Relaxed structures: P63/mmc Sr(0001) on Fm-3m Cu(100)

6 cells of Sr(0001) on 15 of Cu(100), with [1-100] along [011]; the film is strained by +2.2% and −1.6% in the plane and −0.1% along its normal. The learned potential PET-MAD placed the film on the substrate, for up to three pairs of terminations. DFT then relaxed up to 6 Å on each side of the interface, with the rest of the substrate held and the rest of the film rigid, and the same atoms of each slab alone.

The interface (Cu105Sr24), relaxed in r2SCAN+rVV10:
129
Lattice="7.5718 0 0 0 12.6197 0 0 0 38.4" pbc="T T F"
Cu 0 2.523 7.372
Cu 2.524 2.523 7.372
Cu 5.048 2.523 7.372
Cu 0 5.047 7.372
Cu 2.524 5.047 7.372
Cu 5.048 5.047 7.372
Cu 0 7.571 7.372
Cu 2.524 7.571 7.372
Cu 5.048 7.571 7.372
Cu 0 10.095 7.372
Cu 2.524 10.095 7.372
Cu 5.048 10.095 7.372
Cu 0 12.618 7.372
Cu 2.524 12.618 7.372
Cu 5.048 12.618 7.372
Cu 1.261 1.261 9.091
Cu 3.785 1.261 9.091
Cu 6.309 1.261 9.091
Cu 1.261 3.784 9.091
Cu 3.785 3.784 9.091
Cu 6.309 3.784 9.091
Cu 1.261 6.308 9.091
Cu 3.785 6.308 9.091
Cu 6.309 6.308 9.091
Cu 1.261 8.832 9.091
Cu 3.785 8.832 9.091
Cu 6.309 8.832 9.091
Cu 1.261 11.356 9.091
Cu 3.785 11.356 9.091
Cu 6.309 11.356 9.091
Cu 0.001 0.001 10.868
Cu 2.525 0.001 10.868
Cu 5.048 0.001 10.868
Cu 0.001 2.525 10.868
Cu 2.525 2.525 10.868
Cu 5.048 2.525 10.868
Cu 0.001 5.049 10.868
Cu 2.525 5.049 10.868
Cu 5.048 5.049 10.868
Cu 0.001 7.573 10.868
Cu 2.525 7.573 10.868
Cu 5.048 7.573 10.868
Cu 0.001 10.097 10.868
Cu 2.525 10.097 10.868
Cu 5.048 10.097 10.868
Cu 1.262 1.262 12.622
Cu 3.786 1.262 12.622
Cu 6.31 1.262 12.622
Cu 1.262 3.786 12.622
Cu 3.786 3.786 12.622
Cu 6.31 3.786 12.622
Cu 1.262 6.31 12.622
Cu 3.786 6.31 12.622
Cu 6.31 6.31 12.622
Cu 1.262 8.834 12.622
Cu 3.786 8.834 12.622
Cu 6.31 8.834 12.622
Cu 1.262 11.358 12.622
Cu 3.786 11.358 12.622
Cu 6.31 11.358 12.622
Cu 0.014 0 14.402
Cu 2.51 0 14.403
Cu 5.047 0.003 14.405
Cu 0.01 2.526 14.405
Cu 2.513 2.526 14.406
Cu 5.047 2.519 14.398
Cu 0.011 5.046 14.405
Cu 2.513 5.046 14.406
Cu 5.047 5.053 14.4
Cu 0.014 7.573 14.402
Cu 2.512 7.573 14.403
Cu 5.047 7.568 14.404
Cu 0.011 10.096 14.405
Cu 2.515 10.096 14.405
Cu 5.047 10.096 14.393
Cu 6.326 11.352 16.149
Cu 1.261 1.255 16.226
Cu 3.747 1.264 16.156
Cu 6.345 1.263 16.152
Cu 1.263 3.787 16.211
Cu 3.786 3.785 16.16
Cu 6.306 3.784 16.155
Cu 1.263 6.316 16.225
Cu 3.746 6.309 16.155
Cu 6.35 6.309 16.151
Cu 1.265 8.829 16.215
Cu 3.775 8.84 16.155
Cu 6.32 8.839 16.15
Cu 1.263 11.366 16.218
Cu 3.768 11.352 16.154
Cu 5.049 0.008 17.77
Cu 5.051 7.554 17.783
Cu 5.048 2.477 17.886
Cu 7.526 2.542 17.946
Cu 5.05 5.09 17.858
Cu 2.579 10.095 17.935
Cu 5.051 10.105 17.949
Cu 7.518 10.093 17.918
Cu 2.564 2.543 17.958
Cu 2.561 5.031 17.97
Cu 7.534 5.028 17.957
Cu 2.543 7.592 18.023
Cu 7.551 7.592 18.015
Cu 2.536 12.608 18.038
Cu 7.553 12.605 18.032
Sr 1.221 1.737 20.527
Sr 4.996 3.876 20.497
Sr 1.221 6.021 20.519
Sr 4.994 8.132 20.516
Sr 1.216 10.21 20.545
Sr 4.992 12.27 20.524
Sr 6.33 1.779 24.112
Sr 2.549 3.883 24.115
Sr 6.33 5.988 24.11
Sr 2.549 8.093 24.121
Sr 6.33 10.194 24.121
Sr 2.549 12.296 24.125
Sr 1.219 1.781 27.68
Sr 5.005 3.884 27.68
Sr 1.219 5.987 27.68
Sr 5.005 8.091 27.68
Sr 1.219 10.194 27.68
Sr 5.005 12.297 27.68
Sr 6.359 1.783 31.122
Sr 2.573 3.886 31.122
Sr 6.359 5.99 31.122
Sr 2.573 8.093 31.122
Sr 6.359 10.196 31.122
Sr 2.573 12.3 31.122

The strained slab of P63/mmc Sr(0001) alone (Sr24), relaxed in r2SCAN+rVV10:
24
Lattice="7.5718 0 0 0 12.6197 0 0 0 24" pbc="T T F"
Sr 1.22 1.786 6.803
Sr 5.006 3.89 6.803
Sr 1.22 5.993 6.803
Sr 5.006 8.096 6.803
Sr 1.22 10.199 6.803
Sr 5.006 12.303 6.803
Sr 6.342 1.777 10.244
Sr 2.556 3.88 10.244
Sr 6.342 5.983 10.244
Sr 2.556 8.087 10.244
Sr 6.342 10.19 10.244
Sr 2.556 12.293 10.244
Sr 1.144 1.78 13.755
Sr 4.93 3.883 13.755
Sr 1.144 5.987 13.755
Sr 4.93 8.09 13.755
Sr 1.144 10.193 13.755
Sr 4.93 12.296 13.755
Sr 6.285 1.782 17.197
Sr 2.499 3.886 17.197
Sr 6.285 5.989 17.197
Sr 2.499 8.092 17.197
Sr 6.285 10.195 17.197
Sr 2.499 12.299 17.197
